Relaxed structures from a DFT study of the aqueous cleavage of the Si-N bond of Si(OH)2-NH in the ring Si(OH)2NH(SiH2NH)3 (a cluster model of silicon nitride) by HF with H3O⁺; 3 further explicit waters, its parts already together

They can include metastable forms and fragments. Learned potentials proposed many of the starting structures.

The reactants' complex (1 F, 22 H, 4 N, 6 O and 4 Si atoms, charge +1, singlet), relaxed in B3LYP-D4 in a continuum of water:
37
pbc="F F F"
O 2.599 0.401 1.183
Si 1.26 0.688 0.316
O 0.946 -0.368 -0.869
N 1.243 2.25 -0.328
Si 0.954 2.735 -1.981
N -0.63 2.269 -2.481
Si -2.068 2.503 -1.558
N -2.277 1.426 -0.204
Si -1.635 1.55 1.362
N -0.12 0.506 1.521
F 2.534 -1.762 2.782
O 1.118 -3.298 1.567
O -1.417 -1.72 -1.468
O -1.21 -2.082 1.202
O 2.159 -2.677 -0.937
H 2.642 -0.373 1.792
H 1.434 -1.251 -0.921
H 1.529 3.004 0.299
H 1.124 4.206 -1.96
H 1.906 2.118 -2.932
H -0.679 1.603 -3.253
H -1.988 3.863 -0.978
H -3.237 2.32 -2.444
H -2.779 0.558 -0.409
H -2.521 0.985 2.397
H -1.187 2.921 1.649
H 0.251 0.63 2.476
H 1.827 -3.081 -0.104
H 1.93 -2.431 2.302
H -0.457 -0.491 1.496
H 1.037 -4.177 1.968
H -0.676 -1.08 -1.402
H -1.444 -2.032 0.238
H -2.016 -2.334 1.678
H 0.193 -2.926 1.475
H 1.818 -3.239 -1.65
H -2.164 -1.215 -1.824

The products' complex (1 F, 22 H, 4 N, 6 O and 4 Si atoms, charge +1, singlet), relaxed in B3LYP-D4 in a continuum of water:
37
pbc="F F F"
O 0.477 0.935 1.166
Si 2.017 0.435 1.011
O 2.487 0.832 -0.496
N 2.242 -1.211 1.353
Si 1.332 -2.623 0.902
N -0.225 -2.743 1.629
Si -1.782 -2.649 0.889
N -2.332 -1.031 0.573
Si -2.525 -0.193 -0.891
N -0.974 0.702 -1.276
F 2.945 1.252 2.055
O -0.735 3.222 -2.63
O -1.124 0.263 3.18
O 1.228 -0.544 -2.61
O 1.826 3.177 -1.515
H -0.082 0.678 1.952
H 2.238 1.734 -0.863
H 3.116 -1.428 1.837
H 2.2 -3.759 1.29
H 1.061 -2.635 -0.555
H -0.239 -2.828 2.648
H -1.762 -3.312 -0.434
H -2.724 -3.31 1.821
H -2.369 -0.443 1.413
H -2.734 -1.113 -2.021
H -3.535 0.878 -0.804
H -0.277 0.13 -1.808
H -0.491 0.954 -0.388
H -1.088 1.585 -1.815
H -1.29 3.973 -2.364
H -0.738 3.239 -3.601
H -0.823 -0.536 3.643
H -1.201 0.938 3.874
H 1.284 -1.505 -2.493
H 1.818 -0.173 -1.918
H 1.862 3.891 -0.86
H 0.917 3.22 -1.894

An intermediate (1 F, 22 H, 4 N, 6 O and 4 Si atoms, charge +1, singlet), relaxed in B3LYP-D4 in a continuum of water:
37
pbc="F F F"
O -1.209 -0.287 1.869
Si -1.967 -0.069 0.29
O -3.491 -0.208 0.939
N -1.041 1.373 0.083
Si -0.107 2.058 1.33
N 1.384 1.031 1.665
Si 1.34 -0.526 2.643
N 1.015 -1.9 1.679
Si -0.438 -2.64 1.144
N -1.199 -1.698 -0.21
F -2.589 0.044 -1.322
O 0.792 -1.211 -2.169
O 2.279 0.688 -0.951
O 0.805 2.568 -2.407
O -0.804 0.558 -3.431
H -1.794 -0.307 2.639
H -4.218 -0.146 0.302
H -1.043 1.851 -0.816
H -0.741 2.278 2.639
H 0.486 3.318 0.833
H 2.09 1.64 2.107
H 2.757 -0.642 3.053
H 0.492 -0.287 3.817
H 1.857 -2.419 1.415
H -0.026 -3.908 0.498
H -1.474 -2.915 2.151
H -0.468 -1.538 -0.946
H 1.851 -0.09 -1.392
H 1.351 3.018 -3.07
H -1.905 -2.266 -0.699
H 0.248 -0.637 -2.773
H 1.8 0.82 0.715
H 3.23 0.599 -1.11
H -0.294 1.344 -3.117
H 1.428 1.994 -1.905
H 1.131 -1.941 -2.709
H -1.529 0.455 -2.785
